Relaxed surfaces of CsSe4S5 (P-1)

Miller indices refer to the conventional cell with roughly a = 4.3 Å, b = 5.8 Å, c = 23.1 Å, alpha = 86.7°, beta = 87.8°, gamma = 89.3°. A slab's termination, or an adsorbate's site, needn't be the most stable one. Unless it was free, the lattice is the bulk crystal's, which may come from another functional.

A (11-1) slab (6 Cs, 30 S and 24 Se atoms), relaxed in r2SCAN+rVV10 with the first 26 atoms held:
60
Lattice="7.2053 0 0 -2.0715 23.5445 0 0 0 29.9636" pbc="T T F"
S 0.645 5.758 12.435
S 2.389 16.775 13.164
Se 3.134 20.132 13.153
Se 6.638 4.151 13.403
S 0.178 7.508 13.392
S 1.921 18.525 14.121
Se 3.191 2.364 14.192
S 2.979 9.048 14.176
Se 7.136 0.727 14.466
Cs 6.138 10.798 14.514
S 2.513 11.018 14.492
Se 4.664 20.558 14.895
S 1.547 7.798 14.958
S 5.657 17.223 15.005
Se 2.54 4.464 15.069
Cs 1.066 14.224 15.45
Se 2.139 0.75 15.497
S 4.691 14.004 15.472
S 5.283 6.497 15.843
S 4.225 15.974 15.787
Se 4.013 22.657 15.771
S -0.179 17.513 16.572
Se 0.566 20.871 16.56
Se 4.07 4.889 16.811
S 4.815 8.247 16.799
S -0.646 19.263 17.528
S 4.299 15.711 7.787
S 2.719 14.518 8.311
S 3.282 12.576 8.586
Cs -0.38 12.976 8.593
S 5.309 16.145 9.567
Se -1.521 19.53 9.749
S 4.48 17.815 10.435
Se 5.448 1.874 10.751
Se 0.334 23.529 11.068
S 0.996 16.441 11.616
Se -0.044 19.852 11.552
Se 4.874 3.866 11.886
Cs 3.56 13.596 11.908
Se 4.649 0.092 11.978
S 0.041 13.249 12.119
S -0.445 15.214 12.437
Se -0.681 21.955 12.43
Se 0.68 3.067 17.534
S 0.444 9.807 17.526
S -0.043 11.773 17.844
Se 4.627 1.385 17.986
Cs 3.644 11.425 18.056
Se 2.33 21.155 18.077
S 6.208 8.581 18.347
Se 0.042 5.169 18.411
Se 6.87 1.492 18.895
Se 1.756 23.148 19.213
S 2.724 7.206 19.529
Se 1.519 5.491 20.214
S 1.894 8.876 20.396
Cs 0.379 12.046 21.371
S 3.921 12.446 21.378
S 4.485 10.503 21.653
S 2.905 9.311 22.177

A (001) slab (2 Cs, 10 S and 8 Se atoms), relaxed in r2SCAN+rVV10 with the first 10 atoms held:
20
Lattice="4.3301 0 0 0.0575 5.8018 0 0 0 36.6797" pbc="T T F"
S 4.024 5.35 12.895
Se 2.76 0.165 14.671
Se 3.296 2.46 14.717
Se 0.4 2.708 16.584
Se 2.861 5.38 18.242
Se 3.355 3.001 18.438
Se 1.485 5.672 20.096
Se 2.862 0.119 21.962
Se 3.398 2.413 22.009
S 2.191 3.031 23.785
S 2.591 2.116 8.111
Cs 0.513 4.971 8.441
S 3.476 2.099 9.953
S 2.238 2.902 11.397
S 2.693 4.953 11.39
S 3.522 3.427 25.29
S 3.978 5.478 25.283
S 2.682 0.479 26.726
Cs 1.373 3.41 28.239
S 3.567 0.463 28.569

A (1-13) slab (8 Cs, 40 S and 32 Se atoms), relaxed in r2SCAN+rVV10 with the first 32 atoms held:
80
Lattice="7.2741 0 0 1.0182 25.2553 0 0 0 28.7232" pbc="T T F"
S 3.168 11.352 12.082
Cs 6.823 11.541 12.198
Cs 4.643 8.02 12.338
S 1.024 8.209 12.454
S 3.659 14.665 12.634
Se 2.853 0.945 12.673
S 5.89 4.586 12.705
Se 6.459 18.179 12.715
Se 1.805 22.121 13.142
S 6.694 16.01 13.199
S 3.731 12.777 13.443
Se 2.401 19.906 13.538
Se 5.42 23.487 14.145
S 3.072 5.361 14.24
S 0.109 2.127 14.483
Se 6.016 21.272 14.541
S 3.144 3.473 15.049
S 0.913 13.551 14.978
Se 3.95 17.192 15.009
Se 1.363 25.214 14.968
S 5.78 9.929 15.228
Cs 2.16 10.118 15.345
Cs 7.255 6.597 15.485
S 3.635 6.785 15.601
S 6.271 13.241 15.78
Se 6.483 24.777 15.82
S 1.227 3.163 15.852
Se 1.796 16.755 15.862
S 2.032 14.587 16.346
Se 4.417 20.697 16.288
S 6.343 11.353 16.589
Se 5.013 18.483 16.684
S 2.738 3.616 7.444
Cs 0.839 8.142 8.199
S 3.047 16.843 8.181
Se 6.22 0.168 8.292
Se 5.534 20.835 8.251
Se 2.572 1.775 8.631
S 4.483 7.962 8.594
S 2.644 5.121 8.908
S 7.649 13.247 8.925
S 1.097 16.596 8.92
Cs 3.902 13.331 9.138
Se 0.247 1.857 9.262
S 4.473 6.031 9.288
Se 7.304 21.706 9.529
S 4.266 17.627 9.646
Se 3.966 19.833 9.703
S 0.945 14.864 10.033
Se 6.647 23.903 10.043
Se 2.823 24.838 11.064
S 0.835 6.601 11.196
S 4.852 3.533 11.28
Se 3.481 22.649 11.486
S 5.564 15.012 11.814
Se 1.318 18.663 11.837
Se 5.025 1.393 11.888
S 0.61 4.778 12.122
Se 7.792 22.228 17.384
S 2.493 0.531 17.767
Se 1.479 19.882 17.982
S 6.223 4.263 18.075
S 1.717 8.633 18.413
Se 6.277 15.812 18.4
S 1.757 11.978 18.547
Se 3.664 23.74 18.598
S 6.365 2.287 18.734
Cs 2.437 5.303 18.832
Cs 5.323 8.897 18.815
S 3.766 12.444 18.907
Se 4.006 15.812 18.996
Se 1.407 23.32 19.156
S 2.518 1.875 19.286
Se 6.762 19.373 19.353
Se 3.119 20.296 19.408
S 5.94 5.556 19.602
S 1.315 10.26 19.594
Se 7.246 17.218 20.023
S 0.575 2.003 20.109
S 3.842 13.995 20.245

A (01-2) slab (6 Cs, 30 S and 24 Se atoms), relaxed in r2SCAN+rVV10 with the first 30 atoms held:
60
Lattice="4.3301 0 0 -1.0289 26.3761 0 0 0 32.2576" pbc="T T F"
S 0.363 15.102 12.456
Se 1.57 16.954 12.785
S 1.771 9.357 13.084
S 1.369 2.398 13.321
S 2.62 4.026 13.251
S 0.911 11.006 13.945
S 2.162 12.634 13.875
S 1.76 5.675 14.112
Se 0.932 24.455 14.411
S 2.139 26.306 14.741
Se 1.527 19.782 15.043
S 1.839 1.439 15.13
Cs 3.932 8.13 15.725
Se 2.902 21.543 15.694
Se 1.091 15.28 15.868
Se 1.468 23.292 16.39
Cs 3.987 4.066 16.533
Se -0.343 17.029 16.563
S 1.749 10.757 17.127
Se 1.033 18.79 17.214
S 0.421 12.266 17.517
Se 1.628 14.118 17.847
S 1.828 6.521 18.146
S 2.678 1.19 18.313
S 0.397 25.938 18.383
S 2.22 9.798 18.936
S 0.968 8.17 19.006
S 1.818 2.839 19.173
Se 0.99 21.619 19.472
S 2.196 23.47 19.802
S 2.179 7.063 7.968
S 1.046 5.387 8.253
S 3.1 2.737 9.144
Se 1.939 0.858 9.228
S 1.782 8.433 9.437
S 1.877 4.248 9.825
Se 1.602 22.717 10.187
Cs -0.408 10.76 10.662
Se 1.228 18.173 10.81
Se 2.977 24.49 10.765
Se 1.564 26.326 11.307
Cs 4.002 6.644 11.425
Se -0.247 19.907 11.473
S 1.696 13.597 12.065
Se 1.071 21.633 12.299
Se 1.489 16.939 19.958
S 0.863 24.975 20.193
Cs 3.917 5.552 20.832
Se 2.806 18.665 20.785
Se 0.996 12.246 20.951
Se 1.332 20.399 21.447
Se -0.417 14.082 21.493
Cs 3.997 1.436 21.596
Se 0.957 15.855 22.07
S 1.712 7.948 22.432
S 1.807 3.763 22.821
Se 1.65 11.339 23.029
S 0.489 9.459 23.114
S 2.542 6.809 24.005
S 1.409 5.134 24.29

A (100) slab (6 Cs, 30 S and 24 Se atoms), relaxed in r2SCAN+rVV10 with the first 22 atoms held:
60
Lattice="5.8021 0 0 1.2982 23.0279 0 0 0 29.2651" pbc="T T F"
Cs 4.982 13.427 12.422
Cs 2.29 10.278 12.517
Se 4.475 2.115 12.928
S 1.84 5.829 13.515
S 5.146 8.693 13.918
S 3.013 16.518 14.034
Se 4.737 4.035 14.285
Se 4.195 0.316 14.378
S 5.064 16.488 14.486
Se 6.08 19.773 14.469
S 2.104 13.291 14.561
S 5.21 10.584 14.704
Se 1.235 4.102 14.797
S 2.251 7.388 14.779
Se 1.821 0.532 14.887
Se 2.578 19.84 14.98
S 4.302 7.357 15.231
S 2.168 15.182 15.347
S 5.475 18.046 15.75
Se 2.84 21.761 16.337
Cs 5.025 13.597 16.749
Cs 2.333 10.448 16.843
Cs 2.414 10.547 8.241
Se 4.247 1.959 8.753
S 1.67 5.626 9.15
S 4.979 8.346 9.427
S 2.932 16.227 9.551
S 4.996 16.259 9.898
Se 4.555 3.896 10.059
S 5.268 10.265 10.083
Se 3.902 0.168 10.173
Se 5.916 19.566 10.196
S 1.992 7.283 10.315
S 2.068 13.052 10.338
Se 1.068 3.979 10.509
Se 1.539 0.387 10.687
Se 2.422 19.706 10.655
S 4.007 7.229 10.869
S 2.144 14.985 10.984
S 5.357 17.717 11.298
Se 2.651 21.565 12.09
Se 4.664 2.31 17.175
S 1.957 6.158 17.967
S 5.171 8.891 18.281
S 3.308 16.646 18.397
Se 4.477 0.46 18.578
Se 4.893 4.169 18.61
Se 6.246 19.896 18.756
S 5.247 10.823 18.927
S 5.323 16.592 18.95
Se 2.114 0.679 19.092
Se 1.399 4.309 19.069
S 2.046 13.61 19.182
Se 2.759 19.979 19.207
S 2.318 7.616 19.367
S 4.383 7.648 19.714
S 2.335 15.529 19.838
S 5.645 18.249 20.115
Se 3.068 21.916 20.512
Cs 4.901 13.328 21.024

A (1-23) slab (10 Cs, 50 S and 40 Se atoms), relaxed in r2SCAN+rVV10 with the first 42 atoms held:
100
Lattice="10.4718 0 0 1.1328 24.2848 0 0 0 29.4074" pbc="T T F"
S 5.633 4.63 12.332
S 6.314 17.354 12.529
Se 10.974 19.208 12.736
Se 6.296 2.569 12.884
S 3.282 12.252 12.934
Cs 5.205 9.146 12.974
S 3.462 15.639 13.047
Se 3.247 0.429 13.244
S 6.959 5.929 13.197
S 1.051 7.341 13.198
Se 11.322 22.867 13.53
Se 5.362 22.635 13.604
S 4.029 13.876 13.936
S 8.593 15.288 13.937
Se 1.833 20.788 13.89
S 1.618 5.577 14.088
S 1.797 8.964 14.2
Cs 10.347 12.071 14.161
Se 9.256 18.648 14.25
Se 4.578 2.009 14.398
S 9.237 3.863 14.605
S 9.919 16.587 14.803
Se 4.107 18.441 15.009
Se 9.9 1.802 15.157
Cs 8.81 8.379 15.247
S 6.887 11.485 15.207
S 7.067 14.872 15.32
S 10.564 5.162 15.47
S 4.655 6.574 15.471
Se 7.984 23.946 15.517
Se 4.455 22.1 15.803
Se 8.967 21.868 15.878
S 7.634 13.109 16.209
S 1.726 14.521 16.21
Se 5.438 20.021 16.163
S 5.223 4.81 16.361
Cs 3.48 11.304 16.434
S 5.402 8.197 16.473
Se 2.389 17.881 16.523
Se 8.182 1.242 16.671
S 2.37 3.096 16.878
S 3.052 15.82 17.076
Se 3.325 20.859 8.119
S 4.276 9.119 8.638
S 11.206 16.882 9.027
Se 4.786 22.151 9.453
Se 3.688 24.177 9.5
S 4.86 7.398 9.601
Cs 2.858 13.812 9.723
Se 1.825 20.062 9.732
S 2.052 5.471 9.841
S 2.306 17.883 9.88
S 4.28 10.668 9.983
Se 2.648 3.423 10.443
Se 7.407 19.982 10.414
Cs 1.033 9.645 10.46
S 10.085 13.019 10.621
S 9.876 16.401 10.565
S 3.285 6.795 10.832
Se 10.123 1.277 10.928
S 8.237 7.978 10.869
Se 1.86 23.49 11.083
S 10.652 14.754 11.527
S 4.995 16.06 11.666
Cs 6.747 12.727 11.794
Se 5.652 19.374 11.826
Se 8.576 21.494 11.834
S 8.593 6.247 11.926
Se 7.18 23.318 11.908
Se 1.018 2.82 12.049
S 8.501 9.63 12.051
S 10.655 10.819 17.357
Se 7.667 17.63 17.359
S 10.564 14.203 17.482
Se 2.638 21.417 17.499
Se 3.032 1.075 17.581
Cs 1.938 7.723 17.613
Se 1.241 23.241 17.574
S 3.69 4.39 17.742
S 8.505 5.696 17.88
Se 7.958 21.245 18.325
S 10.919 12.472 18.538
Se 9.033 19.173 18.479
S 5.4 13.654 18.575
S 9.28 4.048 18.842
S 9.072 7.431 18.786
Cs 7.651 10.805 18.947
Se 1.278 0.468 18.993
Se 6.037 17.026 18.964
S 4.404 9.782 19.425
S 6.379 2.566 19.528
S 6.632 14.979 19.567
Se 6.859 0.388 19.676
Cs 5.826 6.638 19.684
S 3.824 13.052 19.806
Se 6.129 20.557 19.908
Se 5.031 22.584 19.954
S 7.95 3.568 20.381
S 4.408 11.331 20.769
Se 6.493 23.876 21.289

A (-111) slab (6 Cs, 30 S and 24 Se atoms), relaxed in r2SCAN+rVV10 with the first 20 atoms held:
60
Lattice="7.2741 0 0 -3.0827 23.2608 0 0 0 26.1526" pbc="T T F"
S -1.137 17.279 11.606
S 5.684 9.486 12.002
Se 0.345 4.832 12.12
S -0.018 18.89 12.197
Se 0.787 1.242 12.258
Se 4.402 2.934 12.363
Cs 2.592 11.199 12.38
S -1.027 11.421 12.375
S 4.221 17.452 12.449
Se 5.465 4.925 13.073
Se -2.763 20.863 13.079
S 5.756 8.336 13.703
S 3.729 14.368 13.777
Cs 0.11 14.59 13.773
Se -1.7 22.855 13.79
Se 4.998 1.286 13.894
S 2.721 6.899 13.956
Se 2.358 20.957 14.033
S 4.292 16.302 14.151
S 3.839 8.51 14.546
S 2.726 16.579 7.673
S 4.283 17.38 8.562
Se 5.307 0.636 8.658
S 3.565 8.771 8.733
Se 5.754 2.847 8.793
Cs -0.236 10.56 8.853
S 1.016 16.742 8.907
Se 2.111 2.419 8.959
S 3.398 10.793 8.972
Se 3.675 4.044 9.443
Se 1.91 20.58 9.7
Cs 4.62 14.204 10.103
S 0.25 6.143 10.34
S 0.997 13.661 10.352
Se 2.416 0.736 10.531
S 3.215 7.806 10.523
S 1.483 15.628 10.573
Se -0.268 20.447 10.618
Se 2.873 22.484 10.612
S 1.166 7.904 10.909
S 1.536 17.885 15.243
Se -0.171 3.305 15.54
Se 2.971 5.342 15.534
Se 3.368 1.792 15.622
S 1.219 10.16 15.579
S -0.512 17.983 15.63
S 1.705 12.127 15.8
S 2.452 19.645 15.813
Cs 5.357 11.585 16.049
Se 0.792 5.209 16.453
Se -0.973 21.745 16.71
Se 3.674 0.109 17.193
S 1.686 9.046 17.246
S -0.696 14.996 17.18
Cs 2.938 15.228 17.3
S -0.863 17.017 17.42
Se 4.222 22.942 17.359
Se 0.478 1.892 17.495
S 5.694 8.409 17.59
S -0.024 9.21 18.48

A (10-2) slab (12 Cs, 60 S and 48 Se atoms), relaxed in r2SCAN+rVV10 with the first 42 atoms held:
120
Lattice="11.6043 0 0 1.384 24.9175 0 0 0 28.3753" pbc="T T F"
Se 4.152 2.302 12.188
Se 9.954 2.302 12.188
Se 1.778 2.682 12.591
Se 7.581 2.682 12.591
S 5.146 11.66 12.846
S 10.949 11.66 12.846
S 5.21 13.706 12.927
S 11.012 13.706 12.927
S 1.84 8.835 13.463
S 7.642 8.835 13.463
Se 6.123 23.903 13.513
Se 11.925 23.903 13.513
Cs 5.025 17.242 13.798
Cs 10.827 17.242 13.798
Se 2.621 24.143 13.97
Se 8.423 24.143 13.97
S 2.251 10.735 14.108
S 8.053 10.735 14.108
Se 4.475 5.147 14.203
Se 10.277 5.147 14.203
S 3.056 20.7 14.236
S 8.858 20.7 14.236
S 4.302 10.863 14.542
S 10.104 10.863 14.542
Se 1.499 1.498 14.575
Se 7.301 1.498 14.575
S 5.107 20.828 14.67
S 10.909 20.828 14.67
Se 4.737 7.42 14.808
Se 10.539 7.42 14.808
Cs 2.333 14.321 14.98
Cs 8.135 14.321 14.98
Se 1.235 7.66 15.265
Se 7.037 7.66 15.265
S 5.518 22.728 15.315
S 11.32 22.728 15.315
S 2.147 17.856 15.851
S 7.949 17.856 15.851
S 2.211 19.903 15.932
S 8.013 19.903 15.932
Se 4.195 3.964 16.187
Se 9.997 3.964 16.187
Se 9.38 0.162 7.807
Se 11.452 1.012 8.429
S 5.297 10.45 8.525
Se 7.589 1.28 8.838
S 5.043 12.431 8.948
S 10.879 12.095 8.96
S 11.259 10.106 9.203
S 8.132 6.7 9.47
S 2.185 7.157 9.553
Se 1.853 22.564 9.572
S 8.216 8.72 9.682
Se 11.141 22.132 9.7
Se 5.499 22.66 9.663
Se 7.854 22.779 9.683
Cs 11.292 15.338 9.761
Cs 5.513 15.614 9.8
S 8.504 18.632 9.847
S 2.874 18.877 9.883
S 2.727 9.033 10.094
S 4.843 9.273 10.141
S 10.562 18.806 10.083
Se 4.571 3.478 10.248
S 4.868 19.32 10.34
Se 10.461 3.719 10.412
Se 1.902 24.743 10.374
S 10.036 9.277 10.622
Se 8.445 24.822 10.688
Se 5.006 5.737 10.808
Cs 7.961 12.169 10.788
Cs 2.217 12.317 10.878
Se 10.94 5.925 11.137
S 10.96 20.492 11.184
S 5.068 21.166 11.237
Se 7.283 5.888 11.357
Se 1.676 6.002 11.424
S 2.029 17.995 11.534
S 7.826 17.815 11.613
S 8.423 15.859 11.734
S 2.568 16.019 11.668
Se 1.821 4.333 16.522
Se 7.607 4.265 16.54
S 10.55 15.57 17.117
S 4.717 15.663 17.104
S 11.171 13.616 17.211
S 5.328 13.707 17.168
Se 4.351 0.673 17.413
Se 10.262 0.734 17.408
S 8.207 10.671 17.671
S 2.401 11.286 17.675
Se 6.677 0.773 17.785
Se 3.519 9.426 17.767
Se 0.954 0.89 17.889
Cs 5.153 19.289 17.934
Cs 10.99 19.386 17.971
Se 11.837 7.231 18.337
S 8.799 22.269 18.256
Se 7.143 2.997 18.429
Se 1.381 3.146 18.456
Se 5.587 6.714 18.462
S 2.592 22.307 18.584
Se 8.668 8.792 18.809
S 4.697 22.584 18.76
S 8.56 12.285 18.886
S 10.596 12.718 18.97
S 5.039 12.862 19.003
Cs 1.806 16.022 19.022
Cs 7.638 16.069 18.987
S 10.721 22.767 19.03
Se 1.971 8.162 19.332
S 2.992 12.478 19.252
S 5.161 24.484 19.288
S 10.882 24.772 19.308
Se 3.726 6.317 19.681
S 8.111 19.341 19.82
S 7.741 21.347 19.75
S 2.309 19.191 19.85
Se 6.804 8.164 20
S 2.043 21.182 20.205

A (113) slab (8 Cs, 40 S and 32 Se atoms), relaxed in r2SCAN+rVV10 with the first 29 atoms held:
80
Lattice="7.2053 0 0 0.9937 24.693 0 0 0 29.245" pbc="T T F"
Se 7.771 21.888 12.312
Se 4.07 1.186 12.443
S 5.283 3.061 12.523
S 1.547 4.635 12.504
S 2.979 6.108 12.541
S 4.956 14.375 12.714
Se 2.594 17.839 12.995
S 7.258 10.791 13.108
Cs 3.634 10.987 13.211
Cs 6.138 7.381 13.789
S 2.513 7.577 13.892
Se 7.178 0.528 14.004
S 4.815 3.992 14.286
S 6.793 12.26 14.459
S 1.02 13.733 14.496
S 4.489 15.306 14.477
Se 5.701 17.181 14.557
Se 2.994 21.173 14.688
Se 1.943 19.106 14.885
Se 6.254 22.689 15.363
Se 5.203 20.623 15.561
Se 2.496 24.614 15.692
S 2.715 1.796 15.772
S 6.184 3.37 15.753
S 0.411 4.843 15.79
S 2.389 13.11 15.963
Se 7.231 16.574 16.244
S 4.691 9.526 16.357
Cs 1.066 9.721 16.46
Se 6.711 22.598 7.327
S 4.279 6.375 8.446
Se 6.756 20.605 8.581
S 5.554 7.863 8.76
Se 2.934 0.635 8.856
Se 7.623 24.07 8.868
Se 5.291 4.198 8.996
Se 2.687 23.35 9.045
S 7.308 4.776 9.321
S 7.71 15.7 9.508
S 2.758 11.979 9.916
Cs 6.292 12.4 9.927
Se 5.019 20.6 10.112
Cs 1.876 8.489 10.272
S 5.505 8.753 10.604
Se 2.458 1.816 10.817
S 7.004 16.941 10.864
S 2.205 13.461 11.173
S 3.63 14.969 11.197
Se 1.27 18.591 11.192
S 7.252 5.445 11.337
Se 5.516 22.261 11.727
Se 1.604 24.001 12.094
Cs 3.554 6.086 16.995
S 7.162 6.277 17.182
Se 5.629 24.037 17.228
S 2.199 2.676 17.562
S 4.183 11.04 17.639
S 5.664 12.458 17.727
S 1.995 14.044 17.726
Se 3.297 15.895 17.875
Se 7.24 19.989 17.995
Se 6.483 17.799 18.112
Se 3.281 21.751 18.369
Se 2.214 19.793 19.036
S 3.583 2.143 19.055
S 4.946 3.686 19.08
Se 6.711 23.178 19.087
S 6.936 11.991 19.292
S 0.197 0.089 19.36
S 1.487 8.016 19.622
Cs 5.122 8.654 19.968
Se 2.903 23.321 20.033
Se 3.953 15.731 20.099
S 4.329 5.184 20.316
Cs 0.814 4.562 20.379
Se 6.19 15.065 20.443
S 7.14 1.057 21.021
S 2.505 10.916 20.985
S 6.132 12.929 20.954
S 1.578 9.202 21.262

A (122) slab (10 Cs, 50 S and 40 Se atoms), relaxed in r2SCAN+rVV10 with the first 36 atoms held:
100
Lattice="10.3763 0 0 -3.2333 23.2404 0 0 0 28.1751" pbc="T T F"
S 1.307 7.479 12.011
Se 8.764 0.844 12.256
S 5.822 6.091 12.269
Se -1.357 18.651 12.263
S 3.245 16.792 12.385
Se 4.59 18.574 12.473
Se 4.226 22.175 12.516
S 0.625 9.245 12.794
S 5.731 11.956 12.984
Se 1.766 2.627 13.305
Se -1.104 22.267 13.262
S 3.111 4.409 13.393
Se 7.713 2.55 13.515
S 0.534 15.111 13.509
Se -2.408 20.357 13.522
S 5.049 13.722 13.767
Cs 4.047 8.86 13.945
S 6.566 15.094 13.972
S 6.577 5.768 14.203
Cs -1.281 12.001 14.23
S 8.093 7.139 14.408
Se 5.174 0.504 14.653
S 2.232 5.751 14.666
Se 5.429 18.311 14.66
S -0.345 16.453 14.782
Se 1 18.234 14.87
Se 0.636 21.835 14.913
S 7.411 8.905 15.191
S 2.141 11.616 15.381
Se 8.552 2.287 15.702
Se 5.683 21.927 15.659
S -0.479 4.069 15.79
Se 4.123 2.21 15.912
S 7.32 14.771 15.906
Se 4.379 20.017 15.919
S 1.459 13.382 16.164
Se 5.485 21.411 7.562
Se 7.116 3.496 8.047
S -0.053 5.394 8.057
Se 9.457 3.336 8.296
S 3.033 12.594 8.442
S -1.798 16.018 8.567
S 2.09 14.35 8.789
S 5.032 8.595 9.07
Cs 6.359 13.272 9.053
S 3.515 15.814 9.135
Se 4.767 19.788 9.094
Se 5.926 23.124 9.071
Cs 1.394 9.612 9.173
S 3.841 7.049 9.323
S -0.831 6.698 9.409
S 7.356 17.353 9.362
Se 2.571 20.302 9.723
Se 2.007 1.543 9.751
Se -1.835 19.133 9.996
Se -2.294 22.723 10.022
Se 6.334 3.23 10.2
S 4.663 10.178 10.267
S -0.963 12.158 10.728
Se 2.596 22.383 10.802
S 7.017 5.312 10.86
S 4.205 15.515 11.087
Se 0.813 2.957 11.191
S -0.275 6.327 11.421
S -1.695 13.937 11.415
Cs 7.713 9.185 11.611
S -0.215 15.365 11.551
Cs 2.346 12.522 11.895
Cs 0.421 8.339 16.28
S 2.981 5.496 16.624
Cs 5.429 11.676 16.564
S 4.461 6.924 16.761
S 3.041 14.534 16.754
Se 1.953 17.904 16.984
S 8.938 5.347 17.088
S 6.125 15.55 17.315
S 3.729 8.703 17.447
Se 7.313 21.719 17.373
S 8.48 10.683 17.908
Se 6.809 17.632 17.975
Se 4.601 1.728 18.179
Se 1.827 21.379 18.153
Se 0.759 19.318 18.424
Se 0.195 0.559 18.452
S 5.787 3.508 18.813
S 3.597 14.163 18.766
S -1.075 13.812 18.852
S 9.627 5.047 19.04
Cs 1.372 11.25 19.002
Se 8.375 1.074 19.081
Cs 6.783 7.59 19.122
S 8.11 12.267 19.105
Se 3.983 20.978 19.104
S 0.676 6.511 19.386
S 4.564 4.843 19.608
S -0.267 8.267 19.733
Se 3.685 17.525 19.879
S 2.819 15.467 20.119
Se 6.026 17.365 20.128
Se 4.424 22.69 20.613

A (122) slab (10 Cs, 50 S and 40 Se atoms), relaxed in r2SCAN+rVV10 with the first 36 atoms held:
100
Lattice="10.3763 0 0 -3.2333 23.2404 0 0 0 28.1751" pbc="T T F"
S 1.307 7.479 12.011
Se 8.764 0.844 12.256
S 5.822 6.091 12.269
Se -1.357 18.651 12.263
S 3.245 16.792 12.385
Se 4.59 18.574 12.473
Se 4.226 22.175 12.516
S 0.625 9.245 12.794
S 5.731 11.956 12.984
Se 1.766 2.627 13.305
Se -1.104 22.267 13.262
S 3.111 4.409 13.393
Se 7.713 2.55 13.515
S 0.534 15.111 13.509
Se -2.408 20.357 13.522
S 5.049 13.722 13.767
Cs 4.047 8.86 13.945
S 6.566 15.094 13.972
S 6.577 5.768 14.203
Cs -1.281 12.001 14.23
S 8.093 7.139 14.408
Se 5.174 0.504 14.653
S 2.232 5.751 14.666
Se 5.429 18.311 14.66
S -0.345 16.453 14.782
Se 1 18.234 14.87
Se 0.636 21.835 14.913
S 7.411 8.905 15.191
S 2.141 11.616 15.381
Se 8.552 2.287 15.702
Se 5.683 21.927 15.659
S -0.479 4.069 15.79
Se 4.123 2.21 15.912
S 7.32 14.771 15.906
Se 4.379 20.017 15.919
S 1.459 13.382 16.164
Se 5.463 21.424 7.556
Se 7.109 3.49 8.051
S -0.052 5.378 8.063
Se 9.45 3.322 8.298
S 2.96 12.592 8.432
S -1.988 15.984 8.63
S 2.062 14.373 8.778
S 5.014 8.495 9.103
Cs 1.421 9.568 9.14
S 3.513 15.806 9.13
Se 4.728 19.796 9.075
Se 5.913 23.125 9.075
Cs 6.263 13.152 9.154
S 3.809 6.95 9.303
S -0.829 6.684 9.413
S 7.252 17.384 9.426
Se 2.542 20.324 9.725
Se 2.003 1.536 9.75
Se -1.839 19.12 10.002
Se -2.306 22.72 10.021
Se 6.327 3.226 10.204
S 4.638 10.05 10.347
S -0.953 12.173 10.732
Se 2.586 22.398 10.814
S 7.016 5.307 10.863
S 4.199 15.512 11.086
Se 0.815 2.955 11.19
S -0.271 6.319 11.426
S -1.679 13.962 11.38
S -0.188 15.377 11.55
Cs 7.729 9.168 11.607
Cs 2.353 12.51 11.882
Cs 0.413 8.351 16.293
S 2.954 5.484 16.625
Cs 5.413 11.693 16.568
S 3.037 14.543 16.749
S 4.445 6.899 16.795
Se 1.952 17.906 16.985
S 8.944 5.35 17.089
S 6.126 15.554 17.312
S 3.719 8.688 17.443
Se 7.323 21.703 17.361
S 8.504 10.811 17.828
Se 6.815 17.635 17.971
Se 4.605 1.741 18.173
Se 1.838 21.382 18.154
Se 0.763 19.325 18.425
Se 0.224 0.537 18.45
S 5.891 3.477 18.749
S 3.595 14.178 18.762
S -1.043 13.911 18.872
S 9.63 5.055 19.045
Cs 6.879 7.71 19.021
Cs 1.345 11.293 19.035
Se 8.414 1.065 19.1
S 8.128 12.366 19.072
Se 3.996 20.976 19.1
S 0.704 6.488 19.397
S 4.754 4.877 19.545
S -0.194 8.269 19.744
Se 3.692 17.539 19.877
S 2.818 15.483 20.112
Se 6.034 17.371 20.124
Se 4.446 22.678 20.619

A (01-3) slab (6 Cs, 30 S and 24 Se atoms), relaxed in r2SCAN+rVV10 with the first 22 atoms held:
60
Lattice="4.3301 0 0 -1.0864 29.6473 0 0 0 29.787" pbc="T T F"
Cs 3.874 9.578 12.591
Cs 3.93 5.436 12.693
S 1.369 0.681 13.747
Se 1.469 21.175 13.909
S 2.62 2.298 13.956
Se 1.034 16.599 13.952
Se 0.875 25.887 14.083
S 1.692 11.927 14.421
S 1.771 7.58 14.702
S 2.082 27.655 14.724
Se -0.4 18.203 14.937
Se 2.845 22.799 14.85
S 1.76 3.775 15.085
S 0.363 13.348 15.063
S 0.753 29.076 15.366
Se 1.57 15.115 15.704
S 0.911 9.057 15.831
Se 1.411 24.404 15.835
Se 0.975 19.827 15.878
S 2.162 10.673 16.04
Cs 3.932 5.919 17.094
Cs 3.987 1.777 17.196
Cs 3.922 9.091 8.502
S 1.829 6.023 8.984
S 0.702 4.339 9.346
Se 1.254 20.266 9.535
Se 1.485 24.896 9.643
Se 0.679 29.503 9.585
S 2.9 1.747 9.737
S 1.598 15.52 9.758
S 1.761 11.036 10.204
S 0.305 16.947 10.434
Se -0.247 21.857 10.449
Se 2.874 26.553 10.475
S 1.717 7.335 10.561
S 1.721 3.128 10.715
S 0.706 12.599 11.026
Se 1.527 18.657 11.224
S 1.923 14.212 11.364
Se 1.483 28.244 11.414
Se 1.039 23.457 11.549
Se 1.406 17.545 18.238
Se 0.962 12.758 18.373
S 0.522 26.79 18.423
Se 0.917 22.345 18.563
S 1.739 28.403 18.761
S 1.81 8.227 19.072
S 1.814 4.02 19.226
Se -0.429 14.449 19.312
Se 2.692 19.146 19.338
S 2.14 24.055 19.353
S 1.77 0.319 19.583
S 0.631 9.608 20.05
S 0.847 25.483 20.029
Se 0.959 16.106 20.144
Se 1.765 11.5 20.202
Se 1.191 20.736 20.252
S 2.829 7.016 20.441
S 1.702 5.332 20.803
Cs 3.939 2.264 21.285
